Relaxed point defects in CaSO3 (P63)

Each is one defect in a periodic cell, named by the atoms that it adds and removes. Nearby atoms may have rearranged, and its site needn't be the most stable one. Unless it was free, the lattice is the bulk crystal's, which may come from another functional.

N in place of one O atom (Ca16NO47S16, charge -1), loosely relaxed in r2SCAN:
80
Lattice="9.7202 0 0 4.8601 8.4179 0 0 0 13.2229" pbc="T T T"
Ca 9.741 5.583 0.126
O 6.658 0.825 0.443
O 2.213 2.291 0.428
O 5.728 5.342 0.462
O 10.647 3.972 1.547
O 10.742 7.249 1.545
S 5.919 0.299 1.602
O 3.362 4.089 1.602
S 6.518 4.896 1.623
O 7.843 5.52 1.599
Ca 3.721 6.379 1.641
Ca 2.284 0.187 1.686
O 4.572 0.873 1.688
Ca 8.576 2.015 1.672
S 2.182 3.156 1.668
O 6.617 3.429 1.69
O 6.646 0.766 2.816
O 5.741 5.307 2.833
N 2.298 2.303 2.896
Ca 4.685 2.806 3.326
S 14.541 8.374 3.295
O 8.859 3.066 3.818
O 12.299 6.139 3.798
O 7.923 7.643 3.835
Ca 10.841 2.034 4.904
O 6.74 2.785 4.919
O 3.876 4.46 4.925
Ca 6.039 6.45 4.937
Ca 12.268 8.388 4.945
O 4.03 1.115 4.983
S 8.025 3.479 4.959
O 7.872 4.944 5.007
S 12.367 5.256 4.968
O 10.056 7.41 4.996
S 8.744 8.082 4.974
O 11.163 4.417 5.097
O 8.804 3.133 6.193
O 12.351 6.146 6.174
O 8.04 7.59 6.208
S 0.027 0.02 6.611
Ca 9.696 5.597 6.702
O 6.638 0.772 7.107
O 2.237 2.277 7.101
O 5.724 5.365 7.112
S 2.212 3.199 8.246
O 10.712 4.006 8.215
O 7.844 5.522 8.231
O 10.574 7.27 8.219
Ca 2.3 0.078 8.269
S 5.845 0.308 8.257
O 4.531 0.971 8.318
Ca 8.514 1.957 8.263
O 6.608 3.433 8.312
O 3.423 4.036 8.3
S 6.52 4.903 8.262
Ca 3.784 6.415 8.257
O 6.58 0.766 9.477
O 2.267 2.341 9.474
O 5.756 5.304 9.484
S 0.015 0.009 9.913
Ca 4.845 2.81 10.009
O 12.332 6.145 10.345
O 8.856 3.085 10.37
O 7.96 7.625 10.394
O 3.992 1.145 11.499
O 6.731 2.886 11.477
S 8.051 3.516 11.526
O 3.847 4.412 11.464
S 12.361 5.239 11.507
Ca 10.833 2.04 11.608
O 11.138 4.425 11.585
O 7.955 4.983 11.607
Ca 6.081 6.475 11.597
O 10.055 7.456 11.628
S 8.735 8.105 11.554
Ca 12.294 8.354 11.578
O 8.813 3.095 12.739
O 12.346 6.12 12.71
O 7.99 7.655 12.767
S 9.716 0.002 13.216

N in place of one O atom (Ca16NO47S16, charge +1), loosely relaxed in r2SCAN:
80
Lattice="9.7202 0 0 4.8601 8.4179 0 0 0 13.2229" pbc="T T T"
Ca 9.763 5.607 0.09
S 4.852 8.363 0.103
O 6.788 0.921 0.538
O 2.284 2.096 0.524
O 5.576 5.369 0.527
Ca 2.575 0 1.627
Ca 8.653 2.388 1.629
N 10.652 3.954 1.566
O 7.682 5.798 1.618
Ca 13.086 6.067 1.64
O 10.876 7.322 1.61
S 6.038 0.377 1.673
O 4.667 0.911 1.716
S 2.131 3.091 1.654
O 6.696 3.584 1.743
S 6.426 5.03 1.675
O 3.46 3.821 1.758
S 14.506 8.332 2.224
O 6.677 0.882 2.919
O 2.254 2.164 2.891
O 5.631 5.331 2.903
Ca 4.818 2.784 3.397
O 8.922 2.815 3.945
O 12.485 6.301 3.927
O 7.714 7.679 3.911
O 7.971 4.869 4.892
O 9.954 7.478 4.883
Ca 7.251 0.038 5.008
O 3.857 1.145 5.011
Ca 1.284 2.129 4.985
O 6.777 2.759 5.021
S 8.092 3.407 5.016
O 3.917 4.501 5.016
O 11.209 4.475 4.951
S 12.415 5.312 5.026
Ca 6.063 6.252 5.004
S 8.626 8.099 4.998
S 9.724 0.009 6.298
O 8.85 3.176 6.281
O 12.265 6.117 6.275
O 8.035 7.554 6.258
Ca 9.713 5.602 6.724
O 6.632 0.746 7.136
O 2.21 2.295 7.133
O 5.731 5.387 7.141
O 10.754 4.076 8.231
O 7.867 5.473 8.227
O 10.514 7.269 8.238
Ca 2.309 0.096 8.276
S 5.808 0.297 8.28
O 4.512 0.994 8.316
Ca 8.474 1.951 8.271
S 2.22 3.236 8.272
O 6.577 3.41 8.291
O 3.46 4.031 8.31
S 6.539 4.879 8.273
Ca 3.795 6.396 8.278
O 6.551 0.754 9.493
O 2.262 2.368 9.489
O 5.786 5.284 9.5
S 0.023 0.024 10.023
Ca 4.841 2.815 10.003
O 8.828 3.19 10.236
O 12.307 6.196 10.314
O 7.997 7.554 10.317
O 3.86 1.139 11.45
O 6.766 2.815 11.432
S 8.081 3.471 11.46
O 11.16 4.417 11.523
O 3.871 4.51 11.458
S 12.344 5.283 11.462
S 8.693 8.089 11.493
Ca 7.343 0.034 11.606
Ca 1.262 2.077 11.635
Ca 6.077 6.323 11.606
O 10.044 7.527 11.644
O 7.947 4.921 11.708
O 8.894 2.943 12.591
O 12.262 6.152 12.68
O 7.931 7.608 12.686
